Relaxed crystal structures

Zr20SnSb12N3 (P-31m), relaxed in r2SCAN:
{"group": "P-31m", "cell": {"a": 8.326, "c": 12.417}, "sites": [["Sn", "1a", 0, 0, 0], ["N", "1b", 0, 0, 0.5], ["N", "2e", 0, 0, 0.2721], ["Zr", "2c", "1/3", "2/3", 0], ["Zr", "2d", "1/3", "2/3", 0.5], ["Zr", "4h", "1/3", "2/3", 0.2514], ["Zr", "6k", 0.2328, 0, 0.1704], ["Zr", "6k", 0.7779, 0, 0.3893], ["Sb", "6k", 0.6002, 0, 0.1246], ["Sb", "6k", 0.4103, 0, 0.3783]]}

Zr20Sb12N3I (P-31m), relaxed in r2SCAN:
{"group": "P-31m", "cell": {"a": 8.306, "c": 12.554}, "sites": [["I", "1a", 0, 0, 0], ["N", "1b", 0, 0, 0.5], ["N", "2e", 0, 0, 0.2701], ["Zr", "2c", "1/3", "2/3", 0], ["Zr", "2d", "1/3", "2/3", 0.5], ["Zr", "4h", "1/3", "2/3", 0.2547], ["Zr", "6k", 0.2345, 0, 0.1752], ["Zr", "6k", 0.7785, 0, 0.3893], ["Sb", "6k", 0.5979, 0, 0.1279], ["Sb", "6k", 0.4101, 0, 0.3813]]}

Zr20Sb12N3Te (P-31m), relaxed in r2SCAN:
{"group": "P-31m", "cell": {"a": 8.313, "c": 12.484}, "sites": [["Te", "1a", 0, 0, 0], ["N", "1b", 0, 0, 0.5], ["N", "2e", 0, 0, 0.2703], ["Zr", "2c", "1/3", "2/3", 0], ["Zr", "2d", "1/3", "2/3", 0.5], ["Zr", "4h", "1/3", "2/3", 0.254], ["Zr", "6k", 0.2331, 0, 0.1714], ["Zr", "6k", 0.7783, 0, 0.3888], ["Sb", "6k", 0.5973, 0, 0.1274], ["Sb", "6k", 0.4095, 0, 0.3803]]}

Zr19MoSb12N3Te (P312), relaxed in r2SCAN:
{"group": "P312", "cell": {"a": 8.288, "c": 12.413}, "sites": [["Te", "1a", 0, 0, 0], ["N", "1b", 0, 0, 0.5], ["N", "2g", 0, 0, 0.2675], ["Mo", "1c", "1/3", "2/3", 0], ["Zr", "1e", "2/3", "1/3", 0], ["Zr", "1d", "1/3", "2/3", 0.5], ["Zr", "1f", "2/3", "1/3", 0.5], ["Zr", "2h", "1/3", "2/3", 0.2504], ["Zr", "2i", "2/3", "1/3", 0.2523], ["Zr", "6l", 0.2343, 0.0018, 0.1691], ["Zr", "6l", 0.7786, 0.0002, 0.3883], ["Sb", "6l", 0.5933, -0.0055, 0.1211], ["Sb", "6l", 0.4096, -0.0005, 0.3791]]}

Zr19TiSb12N3Te (P312), relaxed in r2SCAN:
{"group": "P312", "cell": {"a": 8.294, "c": 12.432}, "sites": [["Te", "1a", 0, 0, 0], ["N", "1b", 0, 0, 0.5], ["N", "2g", 0, 0, 0.2706], ["Zr", "1c", "1/3", "2/3", 0], ["Zr", "1e", "2/3", "1/3", 0], ["Ti", "1d", "1/3", "2/3", 0.5], ["Zr", "1f", "2/3", "1/3", 0.5], ["Zr", "2h", "1/3", "2/3", 0.2572], ["Zr", "2i", "2/3", "1/3", 0.2561], ["Zr", "6l", 0.2337, 0, 0.1724], ["Zr", "6l", 0.7786, 0.0019, 0.3886], ["Sb", "6l", 0.597, -0.0001, 0.1283], ["Sb", "6l", 0.4077, -0.0052, 0.3836]]}

Zr19TiSnSb12N3 (P312), relaxed in r2SCAN:
{"group": "P312", "cell": {"a": 8.308, "c": 12.36}, "sites": [["Sn", "1a", 0, 0, 0], ["N", "1b", 0, 0, 0.5], ["N", "2g", 0, 0, 0.2724], ["Zr", "1c", "1/3", "2/3", 0], ["Zr", "1e", "2/3", "1/3", 0], ["Ti", "1d", "1/3", "2/3", 0.5], ["Zr", "1f", "2/3", "1/3", 0.5], ["Zr", "2h", "1/3", "2/3", 0.2549], ["Zr", "2i", "2/3", "1/3", 0.2535], ["Zr", "6l", 0.2336, 0.0002, 0.1712], ["Zr", "6l", 0.7781, 0.0017, 0.389], ["Sb", "6l", 0.5998, -0.0002, 0.1255], ["Sb", "6l", 0.4084, -0.005, 0.3817]]}

Zr19TiSnSb12N3 (P312), relaxed in PBEsol:
{"group": "P312", "cell": {"a": 8.235, "c": 12.183}, "sites": [["Sn", "1a", 0, 0, 0], ["N", "1b", 0, 0, 0.5], ["N", "2g", 0, 0, 0.2711], ["Zr", "1c", "1/3", "2/3", 0], ["Zr", "1e", "2/3", "1/3", 0], ["Ti", "1d", "1/3", "2/3", 0.5], ["Zr", "1f", "2/3", "1/3", 0.5], ["Zr", "2h", "1/3", "2/3", 0.2543], ["Zr", "2i", "2/3", "1/3", 0.2534], ["Zr", "6l", 0.2352, 0.0001, 0.1695], ["Zr", "6l", 0.7785, 0.0017, 0.3877], ["Sb", "6l", 0.6004, -0.0001, 0.125], ["Sb", "6l", 0.4088, -0.005, 0.3815]]}

Zr20Sb12N3Te (C2/m), no spin, relaxed in r2SCAN:
{"group": "I2/m", "cell": {"a": 8.319, "b": 14.376, "c": 12.477, "beta": 89.58}, "sites": [["Te", "2a", 0, 0, 0], ["N", "2c", 0, 0, 0.5], ["N", "4i", 0.0063, 0, 0.2717], ["Zr", "4g", 0, 0.327, 0], ["Zr", "4h", 0, 0.3416, 0.5], ["Zr", "8j", -0.0045, 0.3328, 0.2466], ["Zr", "4i", 0.239, 0, 0.1702], ["Zr", "8j", -0.1107, 0.1155, 0.174], ["Zr", "4i", -0.2173, 0, 0.3904], ["Zr", "8j", 0.1165, 0.1123, 0.3872], ["Sb", "4i", -0.3945, 0, 0.1313], ["Sb", "8j", 0.2057, 0.1992, 0.1307], ["Sb", "4i", 0.4148, 0, 0.3826], ["Sb", "8j", -0.2011, 0.2071, 0.3833]]}

Zr20PbBiSb12N2 (P31m), relaxed in r2SCAN:
{"group": "P31m", "cell": {"a": 8.435, "c": 12.604}, "sites": [["Pb", "1a", 0, 0, -0.0069], ["Bi", "1a", 0, 0, 0.2588], ["N", "1a", 0, 0, 0.5191], ["N", "1a", 0, 0, 0.7366], ["Zr", "2b", "1/3", "2/3", 0.0004], ["Zr", "2b", "1/3", "2/3", 0.246], ["Zr", "2b", "1/3", "2/3", 0.4996], ["Zr", "2b", "1/3", "2/3", 0.7531], ["Zr", "3c", 0.2785, 0, 0.1241], ["Zr", "3c", 0.7658, 0, 0.4247], ["Zr", "3c", 0.2212, 0, 0.6295], ["Zr", "3c", 0.7621, 0, 0.8323], ["Sb", "3c", 0.6167, 0, 0.119], ["Sb", "3c", 0.4035, 0, 0.3684], ["Sb", "3c", 0.5843, 0, 0.6265], ["Sb", "3c", 0.4011, 0, 0.879]]}

Zr19VSb12N3Te (P312), relaxed in r2SCAN:
{"group": "P312", "cell": {"a": 8.29, "c": 12.415}, "sites": [["Te", "1a", 0, 0, 0], ["N", "1b", 0, 0, 0.5], ["N", "2g", 0, 0, 0.2709], ["Zr", "1c", "1/3", "2/3", 0], ["Zr", "1e", "2/3", "1/3", 0], ["V", "1d", "1/3", "2/3", 0.5], ["Zr", "1f", "2/3", "1/3", 0.5], ["Zr", "2h", "1/3", "2/3", 0.2569], ["Zr", "2i", "2/3", "1/3", 0.2563], ["Zr", "6l", 0.234, -0.0002, 0.1728], ["Zr", "6l", 0.7788, 0.0029, 0.3883], ["Sb", "6l", 0.5972, 0.0002, 0.1282], ["Sb", "6l", 0.4072, -0.0064, 0.3845]]}

Zr20Sb12N3Br (P-31m), relaxed in r2SCAN:
{"group": "P-31m", "cell": {"a": 8.319, "c": 12.321}, "sites": [["Br", "1a", 0, 0, 0], ["N", "1b", 0, 0, 0.5], ["N", "2e", 0, 0, 0.2636], ["Zr", "2c", "1/3", "2/3", 0], ["Zr", "2d", "1/3", "2/3", 0.5], ["Zr", "4h", "1/3", "2/3", 0.2528], ["Zr", "6k", 0.2352, 0, 0.1675], ["Zr", "6k", 0.7787, 0, 0.3866], ["Sb", "6k", 0.6002, 0, 0.1258], ["Sb", "6k", 0.4092, 0, 0.3795]]}

LuZr19Sb12N3Br (P312), relaxed in r2SCAN:
{"group": "P312", "cell": {"a": 8.315, "c": 12.448}, "sites": [["Br", "1a", 0, 0, 0], ["N", "1b", 0, 0, 0.5], ["N", "2g", 0, 0, 0.2666], ["Lu", "1c", "1/3", "2/3", 0], ["Zr", "1e", "2/3", "1/3", 0], ["Zr", "1d", "1/3", "2/3", 0.5], ["Zr", "1f", "2/3", "1/3", 0.5], ["Zr", "2h", "1/3", "2/3", 0.2567], ["Zr", "2i", "2/3", "1/3", 0.2544], ["Zr", "6l", 0.2337, 0.0001, 0.1712], ["Zr", "6l", 0.7784, 0.0001, 0.388], ["Sb", "6l", 0.6002, 0.0015, 0.129], ["Sb", "6l", 0.4093, 0.0004, 0.3807]]}

Zr19TiSnSb12N3 (P1), relaxed in r2SCAN:
{"group": "P1", "cell": {"a": 8.307, "b": 8.307, "c": 12.384, "alpha": 89.89, "beta": 90.21, "gamma": 120}, "sites": [["Sb", "1a", 0, 0, 0], ["N", "1a", 0.0017, 0, 0.5003], ["N", "1a", 0.0024, 0.0001, 0.2712], ["N", "1a", 0.0037, 0, 0.729], ["Zr", "1a", 0.337, 0.6674, 0.0005], ["Zr", "1a", 0.6696, 0.3326, 0.0005], ["Ti", "1a", 0.3351, 0.6638, 0.5007], ["Zr", "1a", 0.6709, 0.3357, 0.5009], ["Zr", "1a", 0.3337, 0.6636, 0.2572], ["Zr", "1a", 0.3376, 0.6665, 0.7445], ["Zr", "1a", 0.6701, 0.3363, 0.256], ["Zr", "1a", 0.6711, 0.3337, 0.7459], ["Zr", "1a", 0.2332, 0.0002, 0.1706], ["Zr", "1a", 0.0014, 0.2334, 0.1707], ["Zr", "1a", 0.7682, 0.7665, 0.1707], ["Zr", "1a", 0.0041, 0.767, 0.8303], ["Zr", "1a", 0.7706, 0.0002, 0.8275], ["Zr", "1a", 0.2373, 0.2329, 0.8303], ["Zr", "1a", 0.7794, 0.0018, 0.3879], ["Zr", "1a", 1.0012, 0.7771, 0.3894], ["Zr", "1a", 0.2259, 0.2214, 0.3895], ["Zr", "1a", 1.0012, 0.2216, 0.6116], ["Zr", "1a", 0.2266, 0.0019, 0.6125], ["Zr", "1a", 0.7815, 0.7768, 0.6115], ["Sb", "1a", 0.5963, -0.0002, 0.1346], ["Sb", "1a", 0.0028, 0.5988, 0.1274], ["Sb", "1a", 0.4039, 0.4015, 0.1275], ["Sb", "1a", 0.0042, 0.4017, 0.8746], ["Sb", "1a", 0.4073, -0.0001, 0.8729], ["Sb", "1a", 0.6023, 0.5985, 0.8746], ["Sn", "1a", 0.4109, 0.9948, 0.3839], ["Sb", "1a", 0.0068, 0.4119, 0.3834], ["Sb", "1a", 0.5898, 0.593, 0.3834], ["Sb", "1a", 0.009, 0.5928, 0.6184], ["Sb", "1a", 0.5885, 0.9945, 0.6148], ["Sb", "1a", 0.4111, 0.4124, 0.6185]]}

Zr19TiSnSb12N3 (Cm), relaxed in r2SCAN:
{"group": "Cm", "cell": {"a": 8.296, "b": 14.381, "c": 12.474, "beta": 90.03}, "sites": [["Sb", "2a", 0, 0, 0], ["N", "2a", 0.0008, 0, 0.4989], ["N", "2a", -0.0008, 0, 0.2733], ["N", "2a", 0.0007, 0, 0.7283], ["Zr", "4b", 0.0003, 0.3335, -0.0007], ["Zr", "4b", 0.001, 0.3318, 0.5001], ["Zr", "4b", -0.0003, 0.3314, 0.2532], ["Zr", "4b", 0.0018, 0.3332, 0.7472], ["Zr", "2a", 0.2299, 0, 0.1722], ["Zr", "4b", -0.117, 0.1147, 0.1715], ["Zr", "2a", -0.2308, 0, 0.8286], ["Zr", "4b", 0.1172, 0.1159, 0.8295], ["Ti", "2a", -0.2016, 0, 0.3921], ["Zr", "4b", 0.1158, 0.111, 0.39], ["Zr", "2a", 0.2235, 0, 0.61], ["Zr", "4b", -0.1105, 0.1105, 0.6091], ["Sb", "2a", 0.5935, 0, 0.1302], ["Sb", "4b", 0.2012, 0.201, 0.1264], ["Sb", "2a", 0.4041, 0, 0.8724], ["Sb", "4b", -0.1997, 0.201, 0.8746], ["Sn", "2a", 0.4219, 0, 0.3794], ["Sb", "4b", -0.2032, 0.2005, 0.3801], ["Sb", "2a", 0.5906, 0, 0.6179], ["Sb", "4b", 0.2064, 0.2045, 0.6211]]}

ScZr19Sb12N3Br (P312), relaxed in r2SCAN:
{"group": "P312", "cell": {"a": 8.308, "c": 12.383}, "sites": [["Br", "1a", 0, 0, 0], ["N", "1b", 0, 0, 0.5], ["N", "2g", 0, 0, 0.2654], ["Sc", "1c", "1/3", "2/3", 0], ["Zr", "1e", "2/3", "1/3", 0], ["Zr", "1d", "1/3", "2/3", 0.5], ["Zr", "1f", "2/3", "1/3", 0.5], ["Zr", "2h", "1/3", "2/3", 0.2547], ["Zr", "2i", "2/3", "1/3", 0.2528], ["Zr", "6l", 0.2346, 0.001, 0.1693], ["Zr", "6l", 0.7784, 0.0001, 0.3875], ["Sb", "6l", 0.5985, -0.0014, 0.1264], ["Sb", "6l", 0.4095, 0.0003, 0.3798]]}
